Relaxed structures: Fm-3m NaCl(100) on Fddd Sc2Se3(001)

8 cells of NaCl(100) on 3 of Sc2Se3(001), with [010] along [010]; the film is strained by +3.9% and −2.4% in the plane and +0.0% along its normal. The learned potential PET-MAD placed the film on the substrate, for up to three pairs of terminations. DFT then relaxed up to 6 Å on each side of the interface, with the rest of the substrate held and the rest of the film rigid, and the same atoms of each slab alone.

The interface (56 Cl, 56 Na, 48 Sc and 72 Se atoms), relaxed in r2SCAN+rVV10:
232
Lattice="8.8421 6.2713 0 -11.0931 6.2713 0 0 0 56" pbc="T T F"
Se -6.796 4.615 7.576
Se -0.151 4.615 7.576
Se 6.494 4.615 7.576
Se -8.749 7.925 7.578
Se -2.104 7.925 7.578
Se 4.541 7.925 7.578
Sc -2.227 3.141 7.949
Sc 4.418 3.141 7.949
Sc -0.03 9.412 7.949
Sc -5.549 3.138 9.434
Sc 1.096 3.138 9.434
Sc -7.771 6.277 9.444
Sc -1.126 6.277 9.444
Sc 5.519 6.277 9.444
Sc -3.352 9.409 9.434
Se -1.093 1.521 9.584
Se -3.359 4.755 9.587
Se 3.286 4.755 9.587
Se -5.541 7.792 9.584
Se 1.104 7.792 9.584
Se -1.162 11.027 9.587
Se 2.226 1.606 11.394
Se -6.671 4.666 11.394
Se -0.026 4.666 11.394
Se -2.222 7.877 11.394
Se 4.423 7.877 11.394
Se -4.474 10.938 11.394
Sc -2.225 3.136 11.487
Sc 4.42 3.136 11.487
Sc -0.028 9.408 11.487
Sc -5.547 3.136 13.342
Sc 1.099 3.136 13.342
Sc -3.349 9.407 13.342
Se -1.115 1.603 13.366
Se -3.333 4.668 13.366
Se 3.312 4.668 13.366
Se -5.563 7.875 13.366
Se 1.082 7.875 13.366
Se -1.136 10.939 13.366
Sc 0 0 15.226
Sc -4.448 6.271 15.226
Sc 2.197 6.271 15.226
Se 2.2 1.583 15.253
Sc -2.224 3.136 15.28
Sc 4.421 3.136 15.28
Se -6.647 4.688 15.253
Se -0.002 4.688 15.253
Se -2.248 7.855 15.253
Se 4.396 7.855 15.253
Sc -0.027 9.407 15.28
Se -4.45 10.959 15.253
Se -1.079 1.554 17.139
Se -3.369 4.718 17.139
Se 3.276 4.718 17.139
Se -5.527 7.825 17.139
Se 1.118 7.825 17.139
Se -1.172 10.989 17.139
Sc -5.547 3.136 17.163
Sc 1.099 3.136 17.163
Sc -3.349 9.407 17.163
Sc 0 0 19.093
Se 2.178 1.582 19.117
Se -6.626 4.689 19.117
Se 0.019 4.689 19.117
Sc -4.448 6.271 19.093
Sc 2.197 6.271 19.093
Se -2.27 7.853 19.117
Se 4.375 7.853 19.117
Se -4.429 10.961 19.117
Se -1.101 1.552 21.003
Sc -5.547 3.136 21.031
Sc 1.099 3.136 21.031
Se -3.347 4.719 21.003
Se 3.298 4.719 21.003
Sc -7.771 6.271 20.976
Sc -1.125 6.271 20.976
Sc 5.52 6.271 20.976
Se -5.549 7.824 21.003
Se 1.096 7.824 21.003
Sc -3.349 9.407 21.031
Se -1.15 10.99 21.003
Sc 0 0 22.914
Se -6.661 4.739 22.89
Se -0.016 4.739 22.89
Se 6.629 4.739 22.89
Sc -4.448 6.271 22.914
Sc 2.197 6.271 22.914
Se -8.88 7.804 22.89
Se -2.235 7.804 22.89
Se 4.41 7.804 22.89
Se -1.138 1.551 24.817
Se 3.311 4.756 24.83
Sc -7.767 6.258 24.786
Sc -1.126 6.27 24.822
Sc 5.515 6.283 24.786
Se -5.563 7.786 24.831
Se -1.112 10.988 24.815
Se -3.329 4.743 24.87
Se 1.077 7.798 24.873
Se 2.16 1.657 26.614
Se -4.409 10.882 26.611
Sc 4.421 3.135 26.68
Sc -2.25 12.54 26.7
Sc -2.233 3.113 26.793
Se -0.02 4.692 26.772
Se -6.715 4.762 26.804
Sc -4.472 6.264 26.809
Sc 2.22 6.276 26.811
Se -2.23 7.845 26.776
Se 4.464 7.777 26.806
Sc -0.017 9.423 26.796
Sc 5.667 6.061 28.448
Sc -7.915 6.476 28.45
Sc -1.126 6.264 28.514
Se -1.166 1.474 28.583
Se -3.27 4.733 28.635
Se 3.424 4.709 28.58
Se -5.676 7.833 28.583
Se 1.012 7.801 28.643
Se -1.081 11.063 28.582
Cl 6.348 5.075 30.799
Cl -8.617 7.429 30.814
Na -6.685 9.388 31.103
Na -2.257 12.503 31.109
Cl -1.133 6.233 31.158
Na 0.522 3.87 31.603
Na -3.391 4.63 31.609
Na 1.108 7.826 31.617
Na -2.807 8.56 31.621
Cl 3.278 9.364 31.801
Cl -1.682 2.375 31.895
Na -7.131 5.287 31.908
Cl 2.666 5.453 31.889
Cl -4.959 6.99 31.886
Na 4.831 7.164 31.913
Cl -0.62 10.082 31.886
Cl -6.692 9.356 34.395
Cl -2.273 12.492 34.397
Cl 0.536 3.847 34.48
Cl -3.333 4.671 34.508
Na -1.145 6.216 34.541
Na -5.026 7.016 34.549
Cl 1.038 7.772 34.507
Cl -2.829 8.589 34.481
Na 3.275 9.357 34.538
Na -1.676 2.296 34.553
Na 2.73 5.42 34.55
Cl -7.263 5.472 34.581
Cl 4.966 6.968 34.583
Na -8.903 7.787 34.564
Na -0.62 10.142 34.55
Na -4.484 10.925 34.567
Cl -1.691 2.299 37.306
Na 0.519 3.867 37.306
Na -3.359 4.651 37.306
Na -7.238 5.435 37.306
Cl 2.73 5.435 37.306
Cl -1.149 6.218 37.306
Cl -5.027 7.002 37.306
Na 4.94 7.002 37.306
Cl -8.906 7.786 37.306
Na 1.062 7.786 37.306
Na -2.817 8.57 37.306
Na -6.695 9.354 37.306
Cl 3.272 9.354 37.306
Cl -0.606 10.138 37.306
Cl -4.485 10.922 37.306
Na -2.274 12.49 37.306
Na -1.691 2.299 40.082
Cl 0.519 3.867 40.082
Cl -3.359 4.651 40.082
Cl -7.238 5.435 40.082
Na 2.73 5.435 40.082
Na -1.149 6.218 40.082
Na -5.027 7.002 40.082
Cl 4.94 7.002 40.082
Na -8.906 7.786 40.082
Cl 1.062 7.786 40.082
Cl -2.817 8.57 40.082
Cl -6.695 9.354 40.082
Na 3.272 9.354 40.082
Na -0.606 10.138 40.082
Na -4.485 10.922 40.082
Cl -2.274 12.49 40.082
Cl -1.691 2.299 42.858
Na 0.519 3.867 42.858
Na -3.359 4.651 42.858
Na -7.238 5.435 42.858
Cl 2.73 5.435 42.858
Cl -1.149 6.218 42.858
Cl -5.027 7.002 42.858
Na 4.94 7.002 42.858
Cl -8.906 7.786 42.858
Na 1.062 7.786 42.858
Na -2.817 8.57 42.858
Na -6.695 9.354 42.858
Cl 3.272 9.354 42.858
Cl -0.606 10.138 42.858
Cl -4.485 10.922 42.858
Na -2.274 12.49 42.858
Cl 0.523 3.869 45.621
Cl -3.356 4.653 45.621
Cl -7.234 5.437 45.621
Cl 4.944 7.005 45.621
Cl 1.065 7.789 45.621
Cl -2.813 8.572 45.621
Cl -6.692 9.356 45.621
Cl -2.271 12.492 45.621
Na -1.682 2.304 45.653
Na 2.739 5.44 45.653
Na -1.139 6.224 45.653
Na -5.018 7.008 45.653
Na -8.896 7.792 45.653
Na 3.282 9.359 45.653
Na -0.597 10.143 45.653
Na -4.475 10.927 45.653
Na 0.521 3.868 48.356
Na -3.357 4.652 48.356
Na -7.236 5.435 48.356
Na 4.942 7.003 48.356
Na 1.064 7.787 48.356
Na -2.815 8.571 48.356
Na -6.693 9.355 48.356
Na -2.272 12.491 48.356
Cl -1.689 2.298 48.462
Cl 2.732 5.434 48.462
Cl -1.146 6.218 48.462
Cl -5.025 7.002 48.462
Cl -8.903 7.786 48.462
Cl 3.275 9.354 48.462
Cl -0.604 10.138 48.462
Cl -4.482 10.921 48.462

The strained slab of Fm-3m NaCl(100) alone (56 Cl and 56 Na atoms), relaxed in r2SCAN+rVV10:
112
Lattice="8.8421 6.2713 0 -11.0931 6.2713 0 0 0 30.24" pbc="T T F"
Cl -1.702 2.28 6.74
Cl 2.723 5.414 6.746
Cl -1.157 6.197 6.745
Cl -5.038 6.985 6.744
Cl -8.917 7.766 6.746
Cl 3.263 9.336 6.747
Cl -0.618 10.115 6.745
Cl -4.498 10.905 6.744
Na 0.517 3.844 6.848
Na -3.365 4.628 6.848
Na -2.826 8.546 6.85
Na -7.251 5.408 6.853
Na 4.935 6.978 6.851
Na 1.051 7.763 6.853
Na -6.702 9.334 6.853
Na -2.284 12.468 6.851
Na -1.699 2.283 9.54
Na 2.728 5.413 9.546
Na -1.162 6.202 9.542
Na -5.041 6.983 9.54
Na -8.92 7.768 9.542
Na 3.26 9.339 9.543
Na -0.615 10.113 9.542
Na -4.496 10.907 9.54
Cl 0.508 3.849 9.579
Cl -3.372 4.634 9.579
Cl -7.251 5.418 9.582
Cl 4.932 6.986 9.581
Cl 1.051 7.769 9.58
Cl -2.83 8.551 9.58
Cl -6.71 9.339 9.583
Cl -2.286 12.471 9.579
Cl -1.705 2.283 12.344
Na 0.506 3.85 12.344
Na -3.373 4.634 12.344
Na -7.252 5.418 12.344
Cl 2.716 5.418 12.344
Cl -1.163 6.202 12.344
Cl -5.041 6.986 12.344
Na 4.927 6.986 12.344
Cl -8.919 7.77 12.344
Na 1.048 7.77 12.344
Na -2.83 8.554 12.344
Na -6.709 9.338 12.344
Cl 3.259 9.338 12.344
Cl -0.62 10.122 12.344
Cl -4.498 10.906 12.344
Na -2.288 12.473 12.344
Na -1.705 2.283 15.12
Cl 0.506 3.85 15.12
Cl -3.373 4.634 15.12
Cl -7.252 5.418 15.12
Na 2.716 5.418 15.12
Na -1.163 6.202 15.12
Na -5.041 6.986 15.12
Cl 4.927 6.986 15.12
Na -8.919 7.77 15.12
Cl 1.048 7.77 15.12
Cl -2.83 8.554 15.12
Cl -6.709 9.338 15.12
Na 3.259 9.338 15.12
Na -0.62 10.122 15.12
Na -4.498 10.906 15.12
Cl -2.288 12.473 15.12
Cl -1.705 2.283 17.896
Na 0.506 3.85 17.896
Na -3.373 4.634 17.896
Na -7.252 5.418 17.896
Cl 2.716 5.418 17.896
Cl -1.163 6.202 17.896
Cl -5.041 6.986 17.896
Na 4.927 6.986 17.896
Cl -8.919 7.77 17.896
Na 1.048 7.77 17.896
Na -2.83 8.554 17.896
Na -6.709 9.338 17.896
Cl 3.259 9.338 17.896
Cl -0.62 10.122 17.896
Cl -4.498 10.906 17.896
Na -2.288 12.473 17.896
Na -1.696 2.288 20.691
Cl 0.509 3.853 20.659
Cl -3.369 4.636 20.659
Cl -7.248 5.42 20.659
Na 2.726 5.423 20.691
Na -1.153 6.207 20.691
Na -5.032 6.991 20.691
Cl 4.93 6.988 20.659
Na -8.91 7.775 20.691
Cl 1.052 7.772 20.659
Cl -2.827 8.556 20.659
Cl -6.705 9.34 20.659
Na 3.268 9.343 20.691
Na -0.61 10.127 20.691
Na -4.489 10.911 20.691
Cl -2.284 12.476 20.659
Na 0.508 3.851 23.394
Na -3.371 4.635 23.394
Na -7.249 5.419 23.394
Na 4.929 6.987 23.394
Na 1.05 7.771 23.394
Na -2.828 8.555 23.394
Na -6.707 9.339 23.394
Na -2.286 12.474 23.394
Cl -1.702 2.282 23.5
Cl 2.719 5.418 23.5
Cl -1.16 6.202 23.5
Cl -5.038 6.986 23.5
Cl -8.917 7.769 23.5
Cl 3.261 9.337 23.5
Cl -0.617 10.121 23.5
Cl -4.496 10.905 23.5
